Relaxed point defects in CdIn2SnP4 (I-42m)

Each is one defect in a periodic cell, named by the atoms that it adds and removes. Nearby atoms may have rearranged, and its site needn't be the most stable one. Unless it was free, the lattice is the bulk crystal's, which may come from another functional.

One P vacancy (Cd6In12P23Sn6, charge +3), relaxed in r2SCAN:
47
Lattice="2.9604 -8.8812 -5.8497 2.9604 8.8812 -5.8497 8.8812 -2.9604 5.8497" pbc="T T T"
In 5.929 -2.958 -8.864
In 5.579 3.223 -8.456
In 9.152 -0.343 -8.434
P 4.437 -4.438 -7.353
P 7.309 -1.509 -7.272
P 4.427 1.379 -7.293
Sn 6.223 -5.63 -6.179
Cd 2.992 -2.901 -5.87
Cd 8.898 -2.978 -5.825
Sn 5.933 0.014 -5.807
Sn 11.846 -0.008 -5.798
Cd 8.873 2.956 -5.82
Sn 5.916 5.93 -5.813
P 13.25 -4.478 -4.383
P 10.372 -1.456 -4.383
P 4.455 -1.435 -4.397
P 7.405 1.446 -4.389
P 4.471 4.441 -4.412
P 7.352 -4.49 -4.334
In 2.935 0.026 -2.976
In 5.988 2.987 -2.965
In 8.927 -5.976 -2.946
In 11.78 -2.989 -2.938
In 5.88 -2.915 -2.931
In 8.886 -0.004 -2.903
P 10.331 -10.282 -1.465
P 10.312 -4.444 -1.463
P 1.553 -1.496 -1.463
P 7.417 -1.512 -1.469
P 4.458 1.474 -1.503
P 10.358 1.509 -1.473
P 7.432 4.435 -1.453
P 7.444 -7.403 -1.418
P 4.432 -4.399 -1.424
Cd 11.574 5.666 -0.271
Sn 8.862 -2.974 -0.032
Cd 5.981 0.014 -0.013
Cd 11.816 -0.003 -0.006
Sn 8.878 2.937 -0.034
P 10.358 -7.377 1.42
P 7.423 -4.411 1.44
P 4.453 -1.482 1.425
P 10.325 -1.518 1.411
P 7.45 1.491 1.435
In 8.871 -5.887 2.914
In 5.946 -2.968 2.914
In 8.9 -0.03 2.87

One P vacancy (Cd6In12P23Sn6, charge -3), relaxed in r2SCAN:
47
Lattice="2.9604 -8.8812 -5.8497 2.9604 8.8812 -5.8497 8.8812 -2.9604 5.8497" pbc="T T T"
In 6.124 2.25 -9.121
In 5.929 -2.931 -8.762
P 4.543 -4.484 -7.309
P 7.411 -1.412 -7.322
P 4.457 1.411 -7.258
Sn 5.734 -6.288 -5.752
Cd 2.961 -3.082 -5.827
Cd 8.851 -2.967 -5.839
Sn 5.892 -0.072 -5.827
Cd 2.983 2.983 -5.849
Cd 3.026 -8.465 -5.595
P 7.326 -4.554 -4.491
P 13.33 -4.41 -4.428
P 4.451 -1.525 -4.358
P 10.426 -1.474 -4.389
P 7.403 1.432 -4.434
P 4.492 4.51 -4.425
In 5.661 -8.424 -2.967
In 5.956 2.973 -2.985
In 8.83 -5.917 -2.948
In 5.917 -3.108 -2.934
In 11.846 -3.006 -2.875
In 2.988 0.002 -2.911
In 8.892 -0.017 -2.941
P 4.317 -4.585 -1.595
P 10.342 -10.276 -1.484
P 7.414 -1.552 -1.481
P 4.48 1.533 -1.538
P 10.342 1.528 -1.471
P 7.44 4.462 -1.498
P 7.483 -7.424 -1.391
P 10.331 -4.476 -1.427
P 1.446 -1.343 -1.333
Sn 3 -2.95 -0.092
Cd 5.931 -5.866 -0.047
Sn 8.892 -2.966 -0.005
Cd 5.883 -0.019 -0.041
Sn 8.89 3.008 -0.017
Sn 8.965 -8.813 0.067
P 7.411 1.522 1.407
P 7.411 -4.372 1.476
P 10.338 -1.492 1.451
P 4.254 -1.362 1.459
P 10.468 -7.527 1.638
In 5.864 -2.814 2.881
In 8.902 0.084 2.919
In 8.956 -5.856 2.966

One P vacancy (Cd6In12P23Sn6, charge +1), loosely relaxed in r2SCAN:
47
Lattice="2.9604 -8.8812 -5.8497 2.9604 8.8812 -5.8497 8.8812 -2.9604 5.8497" pbc="T T T"
In 5.938 -3.052 -8.712
In 5.729 3.157 -8.636
P 7.365 -1.393 -7.369
P 4.469 1.433 -7.328
P 4.524 -4.56 -7.209
Cd 8.854 -2.959 -5.899
Cd 3.03 -2.94 -5.928
Sn 11.812 -0.005 -5.879
Cd 2.96 2.966 -5.851
Sn 5.948 0.023 -5.833
Cd 8.864 2.954 -5.83
Sn 5.911 5.911 -5.839
Sn 5.738 -6.185 -5.575
P 7.338 -4.495 -4.469
P 10.368 -1.454 -4.428
P 4.484 -1.442 -4.411
P 7.37 1.48 -4.358
P 4.482 4.444 -4.389
P 13.3 -4.524 -4.327
In 8.898 -5.852 -2.984
In 5.98 -2.951 -2.978
In 11.82 -2.954 -2.96
In 6.025 -8.913 -2.918
In 3.027 0.045 -2.927
In 8.893 0.007 -2.929
In 5.893 2.954 -2.857
P 10.345 -10.301 -1.476
P 7.434 -7.362 -1.489
P 4.452 -4.393 -1.473
P 10.355 -4.406 -1.469
P 1.554 -1.5 -1.482
P 7.451 -1.507 -1.47
P 10.359 1.511 -1.468
P 7.447 4.427 -1.454
P 4.38 1.527 -1.381
Cd 11.623 5.686 -0.198
Cd 5.964 0.03 -0.063
Sn 8.911 -2.946 -0.013
Sn 8.884 2.944 -0.002
P 10.337 -7.38 1.366
P 7.435 -4.399 1.429
P 4.449 -1.491 1.397
P 10.358 -1.503 1.458
P 7.441 1.503 1.461
In 8.88 -5.902 2.909
In 5.93 -2.96 2.914
In 8.942 0.04 2.931

One P vacancy (Cd6In12P23Sn6, charge -1), loosely relaxed in r2SCAN:
47
Lattice="2.9604 -8.8812 -5.8497 2.9604 8.8812 -5.8497 8.8812 -2.9604 5.8497" pbc="T T T"
In 5.962 -2.946 -8.771
In 8.497 0.368 -8.708
In 6.253 2.579 -8.684
P 4.507 -4.43 -7.351
P 7.38 -1.457 -7.265
P 4.454 1.426 -7.236
Sn 5.67 -6.21 -5.861
Cd 8.83 -3.034 -5.814
Sn 5.888 -0.066 -5.803
Sn 11.852 0.007 -5.808
Cd 2.97 2.997 -5.838
P 7.264 -4.589 -4.478
P 13.322 -4.423 -4.388
P 4.448 -1.523 -4.373
P 10.376 -1.49 -4.386
P 7.405 1.435 -4.423
P 4.504 4.504 -4.417
In 8.843 -5.895 -2.97
In 3.045 0.051 -2.957
In 5.971 2.973 -2.97
In 5.959 -3.034 -2.943
In 11.837 -2.961 -2.88
In 8.876 -0.01 -2.919
P 10.342 -10.236 -1.508
P 1.571 -1.478 -1.494
P 10.36 1.522 -1.479
P 4.475 1.557 -1.527
P 7.448 4.47 -1.491
P 7.445 -7.415 -1.447
P 10.329 -4.454 -1.441
P 4.434 -4.41 -1.423
P 7.415 -1.523 -1.448
Cd 11.691 5.805 -0.242
Cd 11.836 -6.01 -0.007
Cd 5.984 -5.885 0.024
Sn 8.895 -2.959 0.002
Sn 3.004 -2.902 0.015
Cd 5.875 0.016 -0.036
Sn 8.903 3.008 -0.041
P 10.344 -1.487 1.449
P 7.427 1.55 1.39
P 10.512 -7.622 1.545
P 7.454 -4.377 1.518
P 4.244 -1.279 1.522
In 8.99 -5.977 2.899
In 5.857 -2.821 2.891
In 8.923 0.111 2.874

One P vacancy (Cd6In12P23Sn6, charge +2, atomic moments summing to 0.5 μB), relaxed in r2SCAN:
47
Lattice="2.9604 -8.8812 -5.8497 2.9604 8.8812 -5.8497 8.8812 -2.9604 5.8497" pbc="T T T"
In 5.934 -3.009 -8.803
In 9.138 -0.28 -8.507
In 5.623 3.213 -8.51
P 4.472 -4.473 -7.319
P 7.326 -1.471 -7.301
P 4.444 1.397 -7.304
Sn 5.889 -5.968 -5.86
Cd 8.877 -2.981 -5.86
Cd 3.012 -2.924 -5.915
Sn 5.939 0.018 -5.808
Sn 11.839 -0.01 -5.823
Cd 8.867 2.956 -5.821
Sn 5.917 5.929 -5.826
P 7.344 -4.495 -4.413
P 13.284 -4.492 -4.364
P 4.469 -1.452 -4.409
P 10.366 -1.457 -4.401
P 7.386 1.467 -4.368
P 4.48 4.447 -4.41
In 8.905 -5.906 -2.975
In 11.799 -2.977 -2.952
In 5.943 -2.941 -2.961
In 2.991 0.031 -2.959
In 8.891 0.005 -2.914
In 5.937 2.986 -2.912
P 10.341 -10.281 -1.474
P 10.328 -4.424 -1.469
P 1.559 -1.491 -1.473
P 7.433 -1.507 -1.471
P 4.423 1.508 -1.472
P 10.362 1.514 -1.472
P 7.444 4.436 -1.457
P 7.451 -7.382 -1.438
P 4.445 -4.391 -1.445
Cd 11.605 5.69 -0.243
Cd 5.966 0.043 -0.065
Sn 8.888 -2.954 -0.025
Cd 11.824 -0.002 -0.002
Sn 8.885 2.947 -0.022
P 10.351 -7.371 1.399
P 7.432 -4.404 1.434
P 4.47 -1.482 1.402
P 10.337 -1.51 1.439
P 7.436 1.506 1.433
In 8.878 -5.885 2.915
In 5.949 -2.962 2.912
In 8.912 0.023 2.889

One P vacancy (Cd6In12P23Sn6, charge -2, atomic moments summing to 0.5 μB), loosely relaxed in r2SCAN:
47
Lattice="2.9604 -8.8812 -5.8497 2.9604 8.8812 -5.8497 8.8812 -2.9604 5.8497" pbc="T T T"
In 6.129 2.387 -8.963
In 5.934 -2.936 -8.771
P 4.522 -4.468 -7.335
P 7.388 -1.439 -7.291
P 4.434 1.413 -7.238
Sn 5.724 -6.264 -5.841
Cd 8.843 -2.997 -5.823
Sn 5.883 -0.064 -5.815
Cd 2.968 2.991 -5.832
Cd 3.078 -8.549 -5.664
P 7.289 -4.578 -4.494
P 13.353 -4.386 -4.416
P 4.445 -1.53 -4.369
P 10.398 -1.481 -4.386
P 7.407 1.433 -4.435
P 4.497 4.508 -4.419
In 8.832 -5.91 -2.97
In 5.973 2.977 -2.986
In 5.616 -8.54 -2.95
In 5.929 -3.08 -2.943
In 11.838 -2.996 -2.879
In 3.005 0.007 -2.928
In 8.882 -0.013 -2.929
P 4.345 -4.53 -1.556
P 4.496 1.53 -1.555
P 10.359 -10.258 -1.453
P 7.411 -1.546 -1.47
P 10.347 1.526 -1.468
P 7.445 4.465 -1.488
P 7.44 -7.423 -1.45
P 10.321 -4.473 -1.438
P 1.489 -1.379 -1.362
Sn 3.003 -2.948 -0.058
Sn 8.906 -8.829 0.047
Cd 11.838 -6.029 -0.001
Cd 5.938 -5.873 -0.035
Sn 8.892 -2.965 -0.004
Cd 5.89 -0.002 -0.038
Sn 8.915 3.026 -0.022
P 7.428 1.544 1.396
P 7.425 -4.383 1.482
P 10.335 -1.496 1.456
P 4.278 -1.362 1.478
P 10.454 -7.542 1.585
In 5.893 -2.833 2.914
In 8.896 0.087 2.901
In 8.958 -5.886 2.962

One P vacancy (Cd6In12P23Sn6, charge -4, atomic moments summing to 0.5 μB), relaxed in r2SCAN:
47
Lattice="2.9604 -8.8812 -5.8497 2.9604 8.8812 -5.8497 8.8812 -2.9604 5.8497" pbc="T T T"
In 5.906 -2.922 -8.761
P 4.535 -4.471 -7.298
P 7.417 -1.41 -7.342
P 4.491 1.446 -7.304
Sn 5.903 -0.055 -5.861
Cd 3 2.968 -5.856
Cd 2.954 -3.066 -5.825
Cd 8.854 -2.956 -5.848
Sn 5.65 -6.272 -5.626
Cd 3.144 -8.505 -5.539
P 7.348 -4.536 -4.48
P 13.324 -4.397 -4.441
P 4.46 -1.5 -4.367
P 10.418 -1.459 -4.393
P 7.39 1.449 -4.43
P 4.481 4.516 -4.416
In 3.238 -6.497 -3.337
In 5.626 -8.491 -3.165
In 5.924 2.966 -2.954
In 8.808 -5.927 -2.926
In 5.923 -3.096 -2.94
In 11.854 -2.982 -2.884
In 2.995 0.004 -2.885
In 8.886 -0.004 -2.941
P 4.316 -4.587 -1.624
P 7.412 -7.48 -1.462
P 7.411 -1.538 -1.476
P 10.335 1.53 -1.455
P 4.432 1.558 -1.478
P 7.447 4.444 -1.485
P 10.384 -10.313 -1.426
P 10.329 -4.457 -1.435
P 1.459 -1.369 -1.331
Cd 5.929 -5.887 -0.088
Sn 3.04 -2.963 -0.073
Sn 8.94 -8.797 0.034
Sn 8.893 -2.958 -0.002
Cd 5.854 -0.025 -0.028
Sn 8.873 2.989 0.017
P 7.414 -4.397 1.447
P 7.393 1.497 1.436
P 10.341 -1.493 1.463
P 4.325 -1.44 1.495
P 10.409 -7.489 1.611
In 5.922 -2.856 2.91
In 8.944 -5.856 2.964
In 8.896 0.071 2.953

One Cd vacancy (Cd5In12P24Sn6, charge -2), loosely relaxed in r2SCAN:
47
Lattice="2.9604 -8.8812 -5.8497 2.9604 8.8812 -5.8497 8.8812 -2.9604 5.8497" pbc="T T T"
In 5.869 -2.918 -8.844
P 4.473 -4.459 -7.327
P 7.365 -1.454 -7.328
P 4.468 1.448 -7.326
Cd 8.886 -2.957 -5.873
Sn 5.911 -0.007 -5.859
Sn 5.881 -5.95 -5.837
Cd 2.96 -2.98 -5.848
Cd 2.967 2.949 -5.846
P 4.355 -7.484 -4.567
P 13.412 -4.365 -4.548
P 7.372 -4.47 -4.412
P 4.453 -1.451 -4.376
P 10.394 -1.456 -4.404
P 7.374 1.45 -4.392
P 4.478 4.467 -4.398
In 5.859 -8.832 -3.006
In 3.008 -5.982 -3.01
In 11.905 -3.016 -3.001
In 8.877 -5.926 -2.931
In 5.924 -2.973 -2.928
In 2.902 -0.056 -2.852
In 8.899 -0.003 -2.927
In 5.922 2.967 -2.915
P 7.401 -7.426 -1.479
P 4.416 -4.444 -1.479
P 10.351 -4.414 -1.477
P 7.431 -1.508 -1.452
P 4.413 1.505 -1.456
P 10.336 1.507 -1.45
P 7.45 4.401 -1.45
P 10.43 -10.429 -1.296
P 1.412 -1.414 -1.292
Sn 8.898 -8.895 -0.047
Cd 5.937 -5.909 0.011
Sn 8.9 -2.966 0.003
Sn 2.949 -2.948 -0.044
Cd 5.908 -0.002 0.018
Sn 8.921 2.978 0.049
P 10.317 -7.422 1.466
P 7.441 -4.408 1.477
P 4.417 -1.526 1.473
P 10.338 -1.51 1.477
P 7.438 1.491 1.473
In 8.943 -5.873 2.994
In 5.978 -2.902 2.99
In 8.827 -0.056 2.999

One Sn vacancy (Cd6In12P24Sn5, charge -4), relaxed in r2SCAN:
47
Lattice="2.9604 -8.8812 -5.8497 2.9604 8.8812 -5.8497 8.8812 -2.9604 5.8497" pbc="T T T"
Cd 5.915 -0.003 -11.639
In 6.076 -2.889 -8.699
In 8.792 -0.133 -8.693
In 5.785 2.885 -8.687
P 4.491 -4.438 -7.305
P 7.211 -1.291 -7.157
P 4.625 1.29 -7.164
Cd 8.777 -2.874 -5.975
Cd 3.06 2.864 -5.973
Sn 5.918 -5.944 -5.848
Sn 11.804 0.011 -5.836
Sn 5.921 5.869 -5.847
Cd 3.066 -2.853 -5.74
Cd 8.775 2.849 -5.729
P 7.194 1.263 -4.557
P 4.643 -1.286 -4.537
P 7.357 -4.447 -4.398
P 10.342 -1.46 -4.409
P 4.465 4.423 -4.391
P 4.467 -7.367 -4.349
P 13.289 -4.465 -4.324
In 5.78 -2.899 -3.001
In 3.048 -0.13 -3.009
In 8.797 0.114 -3.032
In 6.046 2.867 -3.029
In 8.864 -5.895 -2.918
In 11.908 -2.802 -2.852
In 11.843 2.943 -2.91
In 8.872 5.905 -2.928
P 10.333 -10.326 -1.452
P 7.4 -7.433 -1.474
P 4.415 -4.458 -1.457
P 10.361 -4.395 -1.469
P 7.438 -1.522 -1.507
P 4.407 1.515 -1.498
P 1.502 -1.504 -1.429
P 10.332 1.487 -1.436
P 7.416 4.411 -1.437
Cd 5.934 0.002 -0.057
Sn 8.883 -2.949 -0.019
Sn 8.92 2.991 0.008
P 10.346 -7.405 1.426
P 7.425 -4.43 1.442
P 4.429 -1.503 1.43
P 10.363 -1.519 1.457
P 7.433 1.515 1.452
In 8.923 0.005 2.926

One Sn vacancy (Cd6In12P24Sn5, charge -3, atomic moments summing to 0.5 μB), relaxed in r2SCAN:
47
Lattice="2.9604 -8.8812 -5.8497 2.9604 8.8812 -5.8497 8.8812 -2.9604 5.8497" pbc="T T T"
Cd 5.92 0.005 -11.667
In 6.013 -2.901 -8.731
In 8.811 -0.079 -8.73
In 5.862 2.898 -8.726
P 4.476 -4.432 -7.302
P 7.195 -1.271 -7.221
P 4.62 1.295 -7.241
Sn 5.939 -5.927 -5.877
Cd 8.765 -2.855 -5.899
Cd 3.066 2.854 -5.876
Sn 5.92 5.874 -5.851
Sn 11.813 0.009 -5.839
Cd 3.059 -2.864 -5.715
Cd 8.785 2.854 -5.716
P 4.641 -1.28 -4.547
P 7.207 1.27 -4.548
P 4.485 -7.358 -4.392
P 13.287 -4.473 -4.371
P 7.344 -4.437 -4.389
P 10.349 -1.443 -4.385
P 4.485 4.431 -4.367
In 5.773 -2.885 -2.998
In 3.053 -0.138 -3.003
In 8.79 0.114 -3.005
In 6.054 2.862 -3.01
In 8.863 -5.896 -2.922
In 11.886 -2.886 -2.883
In 11.844 2.943 -2.902
In 8.873 5.906 -2.925
P 10.333 -10.322 -1.458
P 7.404 -7.423 -1.464
P 10.353 -4.415 -1.452
P 7.432 -1.526 -1.5
P 4.414 1.508 -1.503
P 4.428 -4.454 -1.446
P 1.504 -1.507 -1.431
P 10.356 1.463 -1.425
P 7.395 4.435 -1.427
Cd 5.926 -0.004 -0.052
Sn 8.877 -2.952 -0.015
Sn 8.898 2.97 -0.001
P 10.343 -7.42 1.447
P 4.422 -1.506 1.44
P 7.426 -4.432 1.452
P 10.36 -1.536 1.47
P 7.423 1.51 1.452
In 8.919 0.009 2.923

One In vacancy (Cd6In11P24Sn6, charge -3), relaxed in r2SCAN:
47
Lattice="2.9604 -8.8812 -5.8497 2.9604 8.8812 -5.8497 8.8812 -2.9604 5.8497" pbc="T T T"
In 5.929 -2.973 -8.773
P 4.671 1.559 -7.476
P 4.483 -4.476 -7.268
P 7.376 -1.446 -7.306
Cd 3.08 2.874 -5.965
Sn 5.823 0.017 -5.906
Sn 5.885 -6.02 -5.79
Cd 8.881 -2.945 -5.84
Cd 3.053 -8.773 -5.739
P 7.367 -4.465 -4.404
P 13.301 -4.446 -4.384
P 4.474 -1.498 -4.381
P 10.418 -1.459 -4.4
P 7.375 1.434 -4.443
P 4.478 4.478 -4.429
P 4.347 -7.17 -4.225
In 5.831 -8.808 -3.013
In 8.888 0 -2.956
In 5.937 2.955 -2.97
In 8.855 -5.917 -2.912
In 2.958 -0.039 -2.928
In 5.846 -3.058 -2.842
In 11.91 -2.894 -2.828
P 4.197 -4.544 -1.642
P 7.385 -7.432 -1.469
P 7.433 -1.523 -1.473
P 4.435 1.504 -1.485
P 10.356 1.503 -1.467
P 7.439 4.413 -1.459
P 10.324 -10.303 -1.407
P 10.353 -4.434 -1.44
P 1.47 -1.493 -1.431
Cd 5.81 -5.83 -0.127
Sn 3.04 -2.997 -0.082
Sn 8.881 -2.975 0.003
Cd 5.921 -0.017 -0.003
Sn 8.913 2.956 0
Sn 8.911 -8.756 0.064
Cd 11.752 -6.028 0.124
P 7.393 -4.42 1.444
P 10.358 -1.494 1.436
P 4.396 -1.495 1.469
P 7.432 1.508 1.462
P 10.437 -7.601 1.644
In 8.942 -5.965 2.839
In 5.937 -2.92 2.931
In 8.899 -0.006 2.951

One In vacancy (Cd6In11P24Sn6, charge -2, atomic moments summing to 0.5 μB), relaxed in r2SCAN:
47
Lattice="2.9604 -8.8812 -5.8497 2.9604 8.8812 -5.8497 8.8812 -2.9604 5.8497" pbc="T T T"
In 5.94 -2.968 -8.786
P 4.672 1.574 -7.505
P 4.495 -4.474 -7.287
P 7.37 -1.443 -7.3
Cd 3.087 2.863 -5.962
Sn 5.826 0.038 -5.912
Cd 3.016 -8.806 -5.762
Sn 5.892 -6.002 -5.802
Cd 2.936 -3.024 -5.777
Cd 8.876 -2.952 -5.837
P 7.362 -4.462 -4.396
P 13.294 -4.451 -4.38
P 4.488 -1.479 -4.381
P 10.409 -1.475 -4.385
P 7.37 1.437 -4.438
P 4.48 4.473 -4.432
P 4.351 -7.217 -4.272
In 5.842 -8.815 -2.968
In 8.882 0 -2.952
In 5.929 2.956 -2.962
In 8.857 -5.922 -2.917
In 2.961 -0.031 -2.932
In 5.852 -3.048 -2.836
In 11.913 -2.907 -2.814
P 4.189 -4.533 -1.654
P 7.436 -1.525 -1.467
P 4.432 1.5 -1.478
P 7.431 4.411 -1.455
P 10.331 -10.321 -1.431
P 7.393 -7.418 -1.445
P 10.338 -4.434 -1.438
P 1.498 -1.494 -1.42
P 10.344 1.488 -1.446
Cd 5.793 -5.836 -0.115
Sn 3.05 -3 -0.057
Sn 8.882 -2.973 0.017
Cd 5.924 -0.014 -0.005
Sn 8.902 2.96 0.009
Sn 8.902 -8.82 0.053
P 7.398 -4.444 1.442
P 10.361 -1.492 1.438
P 4.404 -1.482 1.476
P 7.428 1.505 1.461
P 10.415 -7.512 1.565
In 8.917 -5.953 2.924
In 5.927 -2.94 2.933
In 8.901 -0.001 2.941

One interstitial P atom (Cd6In12P25Sn6, charge +1), loosely relaxed in r2SCAN:
49
Lattice="2.9604 -8.8812 -5.8497 2.9604 8.8812 -5.8497 8.8812 -2.9604 5.8497" pbc="T T T"
In 5.827 -2.921 -8.764
In 8.878 -0.006 -8.775
P 4.804 1.264 -7.529
P 4.391 -4.429 -7.297
P 7.454 -1.565 -7.329
Sn 5.909 -5.891 -5.91
Sn 6.012 -0.13 -5.896
Cd 4.016 2.935 -5.874
Cd 8.804 2.944 -5.852
Cd 8.894 -3.004 -5.796
Cd 14.753 -2.972 -5.819
Sn 11.773 0.003 -5.819
P 4.526 -7.4 -4.478
P 4.372 -1.404 -4.465
P 7.281 -4.419 -4.396
P 10.322 -1.427 -4.356
P 7.289 1.452 -4.438
P 13.208 -4.389 -4.314
P 4.619 4.672 -4.294
In 3.097 -5.897 -3.058
In 5.785 -2.918 -2.971
In 8.691 -0.045 -2.968
In 2.89 0.119 -3.043
In 8.74 -5.855 -2.883
In 5.968 2.995 -2.895
In 8.849 5.929 -2.893
In 11.711 -2.868 -2.796
In 11.825 2.847 -2.779
P 4.388 -4.391 -1.456
P 7.264 -1.526 -1.457
P 1.479 -1.438 -1.492
P 4.374 1.561 -1.542
P 10.28 -10.333 -1.402
P 7.362 -7.422 -1.422
P 10.216 -4.397 -1.397
P 7.431 4.423 -1.406
P 10.058 1.426 -1.326
P 10.561 -0.601 -0.558
Cd 5.864 0.077 -0.053
Cd 11.73 -5.915 0.018
Sn 8.614 -3.076 0.031
Sn 3.025 -2.819 -0.036
Sn 8.774 3.022 0.157
P 9.985 -1.433 1.407
P 10.289 -7.454 1.502
P 4.475 -1.441 1.462
P 7.259 1.574 1.498
P 7.312 -4.566 1.595
In 8.685 0.127 3.009

One interstitial P atom (Cd6In12P25Sn6, charge +3), loosely relaxed in r2SCAN:
49
Lattice="2.9604 -8.8812 -5.8497 2.9604 8.8812 -5.8497 8.8812 -2.9604 5.8497" pbc="T T T"
In 5.921 -2.947 -8.806
In 8.657 -0.011 -8.827
In 5.916 2.969 -8.744
P 4.5 -4.413 -7.272
P 7.339 -1.474 -7.29
P 4.481 1.469 -7.3
Sn 5.952 -5.911 -5.876
Cd 8.884 -2.938 -5.882
Sn 5.902 0 -5.85
Cd 3.01 2.983 -5.866
Cd 2.971 -2.951 -5.84
Cd 8.814 2.993 -5.816
Cd 2.971 8.795 -5.817
Sn 11.827 -0.002 -5.619
P 4.405 -7.322 -4.464
P 13.235 -4.473 -4.392
P 7.355 -4.418 -4.429
P 4.465 -1.452 -4.403
P 7.39 1.429 -4.412
P 4.49 4.498 -4.402
P 10.337 -1.5 -4.339
In 5.92 -2.93 -2.952
In 2.978 -0.006 -2.958
In 5.921 2.947 -2.973
In 8.862 5.683 -2.955
P 8.867 -8.891 -2.917
In 8.901 -5.702 -2.939
In 11.853 -2.944 -2.882
In 8.868 0.007 -2.909
In 11.848 2.938 -2.871
P 10.191 -10.219 -1.565
P 7.544 -7.557 -1.58
P 4.447 -4.389 -1.474
P 1.524 -1.479 -1.47
P 7.442 -1.527 -1.477
P 4.396 1.529 -1.513
P 10.369 -4.382 -1.401
P 10.332 1.475 -1.44
P 7.374 4.355 -1.419
Cd 5.919 0.015 -0.199
Sn 2.964 -2.96 -0.023
Sn 8.892 -2.927 0.007
Sn 8.876 2.923 -0.012
P 7.487 -4.483 1.413
P 10.388 -1.501 1.43
P 10.379 -7.381 1.504
P 4.517 -1.414 1.564
P 7.32 1.404 1.588
In 9.084 0.018 2.926

One interstitial P atom (Cd6In12P25Sn6, charge -1), loosely relaxed in r2SCAN:
49
Lattice="2.9604 -8.8812 -5.8497 2.9604 8.8812 -5.8497 8.8812 -2.9604 5.8497" pbc="T T T"
Cd 5.96 -0.002 -11.637
In 5.914 -2.969 -8.837
In 8.802 0.132 -8.623
P 4.491 -4.507 -7.369
P 4.489 1.428 -7.396
P 7.331 -1.469 -7.311
Cd 3.102 3.084 -6.014
Sn 5.938 -5.945 -5.887
Cd 8.844 -2.986 -5.881
Sn 5.854 -0.036 -5.865
Cd 8.39 3.194 -5.85
Sn 11.317 0.284 -5.672
P 4.504 4.556 -4.468
P 4.482 -7.369 -4.415
P 7.427 -4.558 -4.405
P 13.275 -4.436 -4.432
P 4.453 -1.555 -4.441
P 7.255 1.439 -4.364
P 10.202 -1.466 -4.302
In 2.919 -5.926 -3.023
In 5.922 -3.066 -2.958
In 11.809 -2.963 -2.961
In 2.939 -0.081 -2.975
In 9.077 5.623 -2.988
In 8.898 -6.103 -2.873
In 5.804 2.983 -2.932
In 8.726 -0.002 -2.832
P 9.328 -9.088 -1.998
P 4.154 -4.244 -1.569
P 10.322 -4.457 -1.535
P 1.43 -1.478 -1.498
P 4.396 1.432 -1.461
P 10.318 1.525 -1.536
P 7.418 4.408 -1.495
P 7.308 -1.55 -1.399
P 7.048 -7.054 -1.331
Cd 11.798 -5.987 -0.089
Sn 8.882 -3.006 -0.074
Sn 8.897 2.973 -0.068
Sn 3.1 -2.61 0.113
Cd 5.914 0.018 0.105
P 7.437 -4.598 1.234
P 10.576 -1.595 1.162
P 10.257 -7.459 1.375
P 7.575 1.508 1.428
P 4.982 -1.048 2.275
In 9.219 -0.088 2.638
In 8.911 -5.918 2.867
P 7.849 -1.762 3.974

One interstitial P atom (Cd6In12P25Sn6, charge -3), loosely relaxed in r2SCAN:
49
Lattice="2.9604 -8.8812 -5.8497 2.9604 8.8812 -5.8497 8.8812 -2.9604 5.8497" pbc="T T T"
Cd 5.96 0.001 -11.489
In 5.914 -2.892 -8.783
In 5.774 3.015 -8.753
In 8.859 0.014 -8.708
P 4.536 -4.553 -7.376
P 7.397 -1.485 -7.252
P 4.367 1.606 -7.129
Cd 3.065 -2.986 -5.99
Sn 5.93 0.028 -5.866
Sn 5.949 -5.962 -5.848
Cd 8.905 -2.989 -5.838
Cd 8.874 2.915 -5.784
Sn 5.879 5.876 -5.839
Sn 11.822 -0.003 -5.75
P 7.402 -4.512 -4.397
P 4.514 -1.516 -4.412
P 10.257 -1.446 -4.399
P 4.474 -7.299 -4.295
P 7.4 1.42 -4.3
P 4.431 4.471 -4.345
P 13.225 -4.378 -4.248
In 8.952 -5.942 -2.938
In 5.914 -3.049 -2.918
In 11.818 -2.764 -2.877
In 3.035 -0.082 -2.91
In 5.958 2.983 -2.911
In 11.807 3.028 -2.798
In 8.904 0.13 -2.638
P 11.329 0.674 -2.172
P 10.367 -4.383 -1.48
P 4.463 1.481 -1.451
P 7.388 4.495 -1.479
P 7.457 -7.419 -1.433
P 4.387 -4.46 -1.42
P 7.385 -1.612 -1.449
P 1.545 -1.452 -1.376
P 10.278 -10.445 -1.305
Sn 9.619 3.495 -0.69
Sn 8.863 -3.023 0.01
Cd 5.866 -0.113 0.006
P 8.909 1.235 -0.023
Cd 11.439 0.267 0.294
P 10.413 -7.31 1.339
P 7.397 -4.41 1.492
P 4.314 -1.491 1.454
P 10.299 -1.64 1.571
P 7.372 1.262 1.553
In 5.844 -2.898 2.903
In 8.804 -0.169 3.068
